Relaxed surfaces of Hg4CdTeS4 (I-4m2)

Miller indices refer to the conventional cell with roughly a = 4.3 Å, c = 30.1 Å. A slab's termination, or an adsorbate's site, needn't be the most stable one. Unless it was free, the lattice is the bulk crystal's, which may come from another functional.

A (1 1 10) slab (5 Cd, 20 Hg, 20 S and 5 Te atoms), relaxed in r2SCAN+rVV10 with the first 10 atoms held:
50
Lattice="6.0455 0 0 0 21.1982 0 0 0 23.2895" pbc="T T F"
Hg 0 20.845 11.429
Hg 0 16.69 11.515
S 4.534 18.765 11.469
Te 4.534 1.979 11.645
Cd 0 12.578 11.645
S 4.534 14.621 11.567
S 4.534 10.534 11.722
S 4.534 6.391 11.82
Hg 0 8.465 11.774
Hg 0 4.311 11.86
Te 4.365 6.545 6.979
S 4.358 1.837 7.154
S 4.577 18.919 7.245
S 4.606 10.546 7.45
S 4.458 14.758 7.374
Hg 5.323 4.058 7.634
Cd 5.676 16.823 7.949
Hg 5.663 21.094 7.903
Hg 5.651 12.721 8.041
Hg 5.924 8.497 8.13
Hg 3.057 18.838 9.225
Hg 2.938 1.972 9.307
Te 1.433 4.287 9.436
S 1.588 20.946 9.419
Hg 3.139 10.572 9.473
Cd 3.046 14.674 9.476
S 1.583 16.764 9.48
Hg 3.324 6.421 9.566
S 1.563 12.616 9.624
S 1.664 8.482 9.803
S 1.664 16.673 13.486
S 1.563 12.539 13.665
Hg 3.324 18.734 13.723
S 1.583 8.391 13.809
Cd 3.046 10.481 13.813
Hg 3.139 14.583 13.817
S 1.588 4.21 13.87
Te 1.433 20.868 13.853
Hg 2.938 1.985 13.982
Hg 3.057 6.317 14.064
Hg 5.651 12.434 15.248
Hg 5.924 16.658 15.16
Cd 5.676 8.333 15.341
Hg 5.663 4.061 15.387
Hg 5.323 21.097 15.655
S 4.606 14.609 15.84
S 4.458 10.398 15.915
S 4.577 6.237 16.044
S 4.358 2.12 16.136
Te 4.365 18.61 16.311
